Relaxed structures: Cmcm InBr(110) on P21/c ZrO2(11-1)

3 cells of InBr(110) on 2 of ZrO2(11-1), with [1-10] along [101]; the film is strained by +4.2% and −3.7% in the plane and +0.6% along its normal. The learned potential PET-MAD placed the film on the substrate, for up to three pairs of terminations. DFT then relaxed up to 6 Å on each side of the interface, with the rest of the substrate held and the rest of the film rigid, and the same atoms of each slab alone.

The interface (36 Br, 36 In, 96 O and 48 Zr atoms), relaxed in r2SCAN+rVV10:
216
Lattice="6.7735 0 0 -0.2732 13.1328 0 0 0 57.6" pbc="T T F"
O 4.405 2.139 6.734
O 0.881 8.705 6.734
O 1.409 1.271 7.182
O 4.66 7.837 7.182
O 6.147 4.508 7.269
O 2.624 11.074 7.269
Zr 6.158 2.23 7.625
Zr 2.635 8.797 7.625
O 6.006 0.114 7.662
O 2.483 6.681 7.662
O 3.123 4.295 7.883
Zr 4.511 5.889 7.901
O 6.373 10.862 7.883
Zr 0.987 12.456 7.901
Zr 3.013 2.236 8.165
Zr 1.161 5.181 8.18
Zr 6.263 8.803 8.165
Zr 4.411 11.747 8.18
O 3.235 0.074 8.696
O 6.485 6.64 8.696
O 1.008 3.197 8.879
O 4.258 9.763 8.879
O 4.978 2.363 9.231
O 1.455 8.929 9.231
O 4.263 6.176 9.87
O 0.74 12.743 9.87
O 1.466 5.456 10.262
O 4.716 12.023 10.262
O 2.77 2.034 10.456
O 6.02 8.6 10.456
Zr 6.24 6.392 10.801
Zr 2.717 12.959 10.801
O 6.053 4.342 10.949
O 2.53 10.908 10.949
Zr 1.247 3.399 11.037
Zr 4.497 9.965 11.037
Zr 4.729 2.778 11.223
Zr 1.206 9.344 11.223
O 6.696 1.851 11.353
O 3.173 8.418 11.353
Zr 2.964 6.395 11.495
Zr 6.215 12.961 11.495
O 3.222 4.189 11.817
O 6.472 10.755 11.817
O 4.497 0.752 12
O 0.974 7.318 12
O 4.926 6.53 12.377
O 1.403 13.096 12.377
O 1.028 3.821 13.062
O 4.278 10.387 13.062
O 4.98 3.032 13.439
O 1.457 9.599 13.439
O 2.736 6.17 13.629
O 5.986 12.737 13.629
Zr 2.99 3.955 13.961
Zr 6.24 10.522 13.961
O 2.789 1.919 14.116
O 6.039 8.486 14.116
Zr 4.752 1.017 14.224
Zr 1.229 7.583 14.224
Zr 1.475 0.35 14.382
Zr 4.726 6.917 14.382
O -0.085 6.014 14.49
O 3.165 12.581 14.49
Zr 6.487 3.979 14.645
Zr 2.964 10.545 14.645
O -0.032 1.763 14.976
O 3.218 8.33 14.976
O 4.497 4.901 15.167
O 0.974 11.468 15.167
O 1.676 4.113 15.544
O 4.926 10.679 15.544
O 4.551 1.404 16.229
O 1.028 7.971 16.229
O 1.73 0.616 16.606
O 4.98 7.182 16.606
O 6.259 3.754 16.796
O 2.736 10.32 16.796
Zr 6.514 1.538 17.127
Zr 2.99 8.105 17.127
O 2.789 6.069 17.283
O 6.039 12.636 17.283
Zr 4.752 5.167 17.391
Zr 1.229 11.733 17.391
Zr 1.475 4.5 17.549
Zr 4.726 11.067 17.549
O 3.438 3.598 17.657
O -0.085 10.164 17.657
Zr 3.237 1.562 17.812
Zr 6.487 8.128 17.812
O -0.032 5.913 18.143
O 3.218 12.479 18.143
O 1.247 2.485 18.333
O 4.497 9.051 18.333
O 5.2 1.696 18.711
O 1.676 8.263 18.711
O 4.551 5.554 19.395
O 1.028 12.12 19.395
O 1.728 4.776 19.779
O 4.965 11.342 19.768
O 3.003 1.339 19.96
O 6.258 7.896 19.965
Zr 6.505 5.689 20.293
Zr 2.991 12.262 20.273
O 6.3 3.662 20.427
O 2.78 10.227 20.418
Zr 1.494 2.756 20.56
Zr 4.733 9.309 20.568
Zr 4.982 2.102 20.734
Zr 1.467 8.679 20.715
O 0.186 1.19 20.834
O 3.428 7.739 20.819
Zr 3.257 5.693 20.985
Zr 6.464 12.279 20.956
O 3.472 3.484 21.331
O -0.07 10.057 21.293
O 4.758 0.075 21.514
O 1.255 6.629 21.517
O 5.226 5.899 21.914
O 1.672 12.425 21.852
O 1.257 3.239 22.556
O 4.488 9.706 22.57
O 5.258 2.332 22.913
O 1.714 8.915 22.882
O 3.014 5.452 23.101
O 6.209 12.024 23.055
Zr 6.494 9.846 23.481
O 3.091 1.225 23.649
Zr 3.254 3.276 23.561
Zr 1.533 6.892 23.587
Zr 5.083 0.348 23.68
O 6.372 7.798 23.79
Zr 1.458 12.778 23.796
Zr 4.978 6.217 23.938
Zr 0.032 3.283 24.134
O 0.257 5.383 24.116
O 3.476 11.963 24.128
Zr 3.231 9.868 24.196
O 0.267 1.041 24.337
O 4.832 4.241 24.541
O 3.31 7.599 24.492
O 1.252 10.824 24.493
O 5.161 9.977 25.039
O 1.873 3.303 25.111
Br 4.888 1.412 26.369
Br 5.53 6.634 26.766
In 2.04 2.093 27.04
Br 2.64 9.812 26.995
In 5.486 10.073 27.139
In 2.715 6.652 27.391
In 6.429 3.951 28.491
In -0.225 12.74 28.632
In 0.372 8.302 29.061
Br 3.649 3.971 29.274
Br 3.795 12.572 29.725
Br 4.056 8.124 29.822
Br 0.267 1.772 30.777
Br 0.176 5.786 30.871
Br 0.159 10.586 30.955
In 4.24 1.665 31.948
In 4.149 6.043 31.948
In 4.058 10.42 31.948
In 1.68 3.869 32.819
In 1.589 8.246 32.819
In 1.497 12.624 32.819
Br 5.591 3.867 33.843
Br 5.5 8.245 33.843
Br 5.409 12.622 33.843
Br 1.948 1.663 35.165
Br 1.857 6.041 35.165
Br 1.765 10.419 35.165
In 5.858 1.665 36.195
In 5.767 6.043 36.195
In 5.676 10.42 36.195
In 3.298 3.869 37.067
In 3.207 8.246 37.067
In 3.116 12.624 37.067
Br 0.436 3.867 38.09
Br 0.345 8.245 38.09
Br 0.254 12.622 38.09
Br 3.566 1.663 39.412
Br 3.475 6.041 39.412
Br 3.384 10.419 39.412
In 0.703 1.665 40.443
In 0.612 6.043 40.443
In 0.521 10.42 40.443
In 4.916 3.869 41.314
In 4.825 8.246 41.314
In 4.734 12.624 41.314
Br 2.054 3.867 42.337
Br 1.963 8.245 42.337
Br 1.872 12.622 42.337
Br 5.184 1.663 43.659
Br 5.093 6.041 43.659
Br 5.002 10.419 43.659
In 2.321 1.665 44.69
In 2.23 6.043 44.69
In 2.139 10.42 44.69
In 6.534 3.869 45.561
In 6.443 8.246 45.561
In 6.352 12.624 45.561
Br 3.726 3.865 46.613
Br 3.635 8.242 46.613
Br 3.544 12.62 46.613
Br 0.21 1.677 47.957
Br 0.119 6.054 47.957
Br 0.028 10.432 47.957
In 4.081 1.691 49.184
In 3.99 6.069 49.184
In 3.899 10.446 49.184
In 1.278 3.871 49.782
In 1.187 8.249 49.782
In 1.096 12.626 49.782
Br 5.41 3.897 50.871
Br 5.319 8.275 50.871
Br 5.228 12.652 50.871

The strained slab of Cmcm InBr(110) alone (36 Br and 36 In atoms), relaxed in r2SCAN+rVV10:
72
Lattice="6.7735 0 0 -0.2732 13.1328 0 0 0 38.4" pbc="T T F"
Br 5.37 1.662 7.145
Br 5.277 6.04 7.143
Br 5.186 10.418 7.141
In 2.728 1.678 8.21
In 2.636 6.057 8.212
In 2.545 10.434 8.21
In -0.059 3.864 8.785
In -0.152 8.241 8.78
In -0.241 12.617 8.785
Br 3.828 3.871 10.032
Br 3.736 8.25 10.033
Br 3.645 12.627 10.032
Br 0.295 1.688 11.325
Br 0.204 6.067 11.326
Br 0.113 10.444 11.327
In 4.267 1.688 12.4
In 4.176 6.066 12.4
In 4.084 10.443 12.4
In 1.706 3.892 13.271
In 1.615 8.27 13.271
In 1.524 12.647 13.271
Br 5.618 3.89 14.295
Br 5.527 8.268 14.295
Br 5.436 12.646 14.295
Br 1.974 1.687 15.616
Br 1.883 6.064 15.616
Br 1.792 10.442 15.616
In 5.885 1.688 16.647
In 5.794 6.066 16.647
In 5.703 10.443 16.647
In 3.324 3.892 17.518
In 3.233 8.27 17.518
In 3.142 12.647 17.518
Br 0.462 3.89 18.542
Br 0.371 8.268 18.542
Br 0.28 12.646 18.542
Br 3.592 1.687 19.864
Br 3.501 6.064 19.864
Br 3.41 10.442 19.864
In 0.729 1.688 20.894
In 0.638 6.066 20.894
In 0.547 10.443 20.894
In 4.942 3.892 21.766
In 4.851 8.27 21.766
In 4.76 12.647 21.766
Br 2.08 3.89 22.789
Br 1.989 8.268 22.789
Br 1.898 12.646 22.789
Br 5.21 1.687 24.111
Br 5.119 6.064 24.111
Br 5.028 10.442 24.111
In 2.348 1.688 25.142
In 2.257 6.066 25.142
In 2.166 10.443 25.142
In 6.561 3.892 26.013
In 6.47 8.27 26.013
In 6.378 12.647 26.013
Br 3.753 3.888 27.065
Br 3.662 8.266 27.065
Br 3.571 12.643 27.065
Br 0.236 1.7 28.408
Br 0.145 6.078 28.408
Br 0.054 10.455 28.408
In 4.108 1.714 29.636
In 4.017 6.092 29.636
In 3.926 10.47 29.636
In 1.305 3.894 30.234
In 1.214 8.272 30.234
In 1.123 12.649 30.234
Br 5.437 3.92 31.323
Br 5.346 8.298 31.323
Br 5.255 12.675 31.323

The interface (36 Br, 36 In, 96 O and 48 Zr atoms), relaxed in r2SCAN+rVV10:
216
Lattice="6.7735 0 0 -0.2732 13.1328 0 0 0 57.6" pbc="T T F"
O 4.405 2.139 6.721
O 0.881 8.705 6.721
O 1.409 1.271 7.169
O 4.66 7.837 7.169
O 6.147 4.508 7.257
O 2.624 11.074 7.257
O 6.006 0.114 7.649
Zr 6.158 2.23 7.613
O 2.483 6.681 7.649
Zr 2.635 8.797 7.613
O 3.123 4.295 7.87
Zr 4.511 5.889 7.888
O 6.373 10.862 7.87
Zr 0.987 12.456 7.888
Zr 3.013 2.236 8.152
Zr 1.161 5.181 8.167
Zr 6.263 8.803 8.152
Zr 4.411 11.747 8.167
O 3.235 0.074 8.683
O 6.485 6.64 8.683
O 1.008 3.197 8.867
O 4.258 9.763 8.867
O 4.978 2.363 9.218
O 1.455 8.929 9.218
O 4.263 6.176 9.857
O 0.74 12.743 9.857
O 1.466 5.456 10.249
O 4.716 12.023 10.249
O 2.77 2.034 10.443
O 6.02 8.6 10.443
Zr 6.24 6.392 10.788
Zr 2.717 12.959 10.788
O 6.053 4.342 10.937
O 2.53 10.908 10.937
Zr 1.247 3.399 11.024
Zr 4.497 9.965 11.024
Zr 4.729 2.778 11.211
Zr 1.206 9.344 11.211
O 6.696 1.851 11.34
O 3.173 8.418 11.34
Zr 2.964 6.395 11.482
Zr 6.215 12.961 11.482
O 3.222 4.189 11.804
O 6.472 10.755 11.804
O 4.497 0.752 11.987
O 0.974 7.318 11.987
O 4.926 6.53 12.364
O 1.403 13.096 12.364
O 1.028 3.821 13.049
O 4.278 10.387 13.049
O 4.98 3.032 13.427
O 1.457 9.599 13.427
O 2.736 6.17 13.617
O 5.986 12.737 13.617
Zr 2.99 3.955 13.948
Zr 6.24 10.522 13.948
O 2.789 1.919 14.103
O 6.039 8.486 14.103
Zr 4.752 1.017 14.211
Zr 1.229 7.583 14.211
Zr 1.475 0.35 14.369
Zr 4.726 6.917 14.369
O -0.085 6.014 14.477
O 3.165 12.581 14.477
Zr 6.487 3.979 14.632
Zr 2.964 10.545 14.632
O -0.032 1.763 14.964
O 3.218 8.33 14.964
O 4.497 4.901 15.154
O 0.974 11.468 15.154
O 1.676 4.113 15.531
O 4.926 10.679 15.531
O 4.551 1.404 16.216
O 1.028 7.971 16.216
O 1.73 0.616 16.593
O 4.98 7.182 16.593
O 6.259 3.754 16.783
O 2.736 10.32 16.783
Zr 6.514 1.538 17.115
Zr 2.99 8.105 17.115
O 2.789 6.069 17.27
O 6.039 12.636 17.27
Zr 4.752 5.167 17.378
Zr 1.229 11.733 17.378
Zr 1.475 4.5 17.536
Zr 4.726 11.067 17.536
O 3.438 3.598 17.644
O -0.085 10.164 17.644
Zr 3.237 1.562 17.799
Zr 6.487 8.128 17.799
O -0.032 5.913 18.13
O 3.218 12.479 18.13
O 1.247 2.485 18.321
O 4.497 9.051 18.321
O 5.2 1.696 18.698
O 1.676 8.263 18.698
O 4.551 5.554 19.383
O 1.028 12.12 19.383
O 1.723 4.776 19.77
O 4.97 11.347 19.758
O 3.006 1.337 19.948
O 6.256 7.895 19.951
Zr 6.5 5.695 20.285
Zr 2.995 12.259 20.261
O 6.293 3.663 20.422
O 2.786 10.229 20.406
Zr 1.485 2.754 20.544
Zr 4.737 9.313 20.56
Zr 4.984 2.095 20.709
Zr 1.468 8.68 20.701
O 0.179 1.183 20.805
O 3.426 7.742 20.801
Zr 3.253 5.705 20.974
Zr 6.477 12.27 20.953
O 3.463 3.48 21.313
O -0.061 10.057 21.272
O 4.763 0.067 21.519
O 1.248 6.635 21.505
O 1.69 12.432 21.846
O 5.217 5.915 21.905
O 1.249 3.2 22.546
O 4.513 9.699 22.561
O 5.225 2.322 22.875
O 1.709 8.912 22.864
O 2.983 5.439 23.086
O 6.229 11.994 23.054
Zr 3.24 3.264 23.498
Zr 6.518 9.835 23.479
Zr 1.552 6.912 23.577
Zr 5.091 0.331 23.657
O 3.095 1.228 23.723
O 6.402 7.778 23.849
Zr 1.474 12.731 23.808
Zr 4.967 6.227 23.94
Zr -0.04 3.266 24.099
O 0.252 5.343 24.088
O 3.514 11.953 24.113
O 0.275 1.04 24.226
Zr 3.284 9.844 24.218
O 3.383 7.636 24.368
O 4.792 4.231 24.461
O 1.293 10.791 24.502
O 5.209 9.943 25.039
O 1.817 3.317 25.145
In 2.002 1.398 26.449
Br 5.115 1.673 26.37
In 1.815 5.363 26.475
Br 5.287 6.316 26.835
Br 2.74 9.659 27.029
In 5.687 9.467 27.112
Br 1.336 3.374 28.595
Br 0.826 12.163 28.873
Br 1.232 7.399 29.154
In 3.631 11.861 29.343
In 4.209 3.194 29.804
In 4.021 7.592 29.757
In 6.518 9.793 30.453
In 6.632 0.966 30.669
In 6.555 5.447 30.672
Br 2.737 9.923 31.534
Br 2.807 1.112 31.59
Br 2.794 5.273 31.71
Br 6.441 3.217 32.969
Br 6.35 7.594 32.969
Br 6.259 11.972 32.969
In 2.53 3.215 34
In 2.439 7.593 34
In 2.348 11.97 34
In 5.091 1.012 34.871
In 5 5.389 34.871
In 4.909 9.767 34.871
Br 1.179 1.013 35.895
Br 1.088 5.391 35.895
Br 0.997 9.768 35.895
Br 4.823 3.217 37.216
Br 4.732 7.594 37.216
Br 4.641 11.972 37.216
In 0.912 3.215 38.247
In 0.821 7.593 38.247
In 0.73 11.97 38.247
In 3.473 1.012 39.118
In 3.381 5.389 39.118
In 3.29 9.767 39.118
Br 6.335 1.013 40.142
Br 6.243 5.391 40.142
Br 6.152 9.768 40.142
Br 3.204 3.217 41.464
Br 3.113 7.594 41.464
Br 3.022 11.972 41.464
In 6.067 3.215 42.494
In 5.976 7.593 42.494
In 5.885 11.97 42.494
In 1.854 1.012 43.366
In 1.763 5.389 43.366
In 1.672 9.767 43.366
Br 4.716 1.013 44.389
Br 4.625 5.391 44.389
Br 4.534 9.768 44.389
Br 1.586 3.217 45.711
Br 1.495 7.594 45.711
Br 1.404 11.972 45.711
In 4.4 3.199 46.631
In 4.309 7.577 46.631
In 4.218 11.955 46.631
In 0.075 1.032 47.828
In -0.016 5.409 47.828
In -0.107 9.787 47.828
Br 3.071 1.025 48.769
Br 2.98 5.402 48.769
Br 2.889 9.78 48.769
Br 6.64 3.207 50.013
Br 6.549 7.584 50.013
Br 6.458 11.962 50.013
In 2.674 3.21 50.875
In 2.583 7.587 50.875
In 2.491 11.965 50.875

The strained slab of Cmcm InBr(110) alone (36 Br and 36 In atoms), relaxed in r2SCAN+rVV10:
72
Lattice="6.7735 0 0 -0.2732 13.1328 0 0 0 38.4" pbc="T T F"
In 1.749 1.04 7.049
In 1.657 5.418 7.05
In 1.563 9.795 7.051
Br 4.54 1.056 7.898
Br 4.449 5.434 7.898
Br 4.354 9.811 7.899
Br 1.362 3.229 9.127
Br 1.27 7.606 9.127
Br 1.179 11.985 9.127
In 4.363 3.221 10.068
In 4.272 7.598 10.069
In 4.179 11.976 10.069
In 0.034 1.044 11.25
In -0.057 5.421 11.25
In -0.149 9.799 11.25
Br 2.843 1.045 12.176
Br 2.752 5.423 12.176
Br 2.66 9.8 12.176
Br 6.465 3.224 13.497
Br 6.374 7.602 13.497
Br 6.283 11.979 13.497
In 2.554 3.223 14.528
In 2.463 7.6 14.528
In 2.372 11.978 14.528
In 5.115 1.019 15.399
In 5.024 5.396 15.399
In 4.933 9.774 15.399
Br 1.203 1.02 16.422
Br 1.112 5.398 16.422
Br 1.021 9.776 16.422
Br 4.847 3.224 17.744
Br 4.756 7.602 17.744
Br 4.665 11.979 17.744
In 0.936 3.223 18.775
In 0.845 7.6 18.775
In 0.754 11.978 18.775
In 3.497 1.019 19.646
In 3.406 5.396 19.646
In 3.315 9.774 19.646
Br 6.359 1.02 20.67
Br 6.268 5.398 20.67
Br 6.177 9.776 20.67
Br 3.229 3.224 21.991
Br 3.138 7.602 21.991
Br 3.047 11.979 21.991
In 6.092 3.223 23.022
In 6.001 7.6 23.022
In 5.91 11.978 23.022
In 1.879 1.019 23.894
In 1.788 5.396 23.894
In 1.696 9.774 23.894
Br 4.741 1.02 24.917
Br 4.65 5.398 24.917
Br 4.559 9.776 24.917
Br 1.611 3.224 26.239
Br 1.52 7.602 26.239
Br 1.429 11.979 26.239
In 4.424 3.207 27.159
In 4.333 7.584 27.159
In 4.242 11.962 27.159
In 0.099 1.039 28.356
In 0.008 5.417 28.356
In -0.083 9.794 28.356
Br 3.096 1.032 29.297
Br 3.005 5.41 29.297
Br 2.913 9.787 29.297
Br 6.665 3.214 30.541
Br 6.574 7.592 30.541
Br 6.482 11.969 30.541
In 2.698 3.217 31.403
In 2.607 7.595 31.403
In 2.516 11.973 31.403
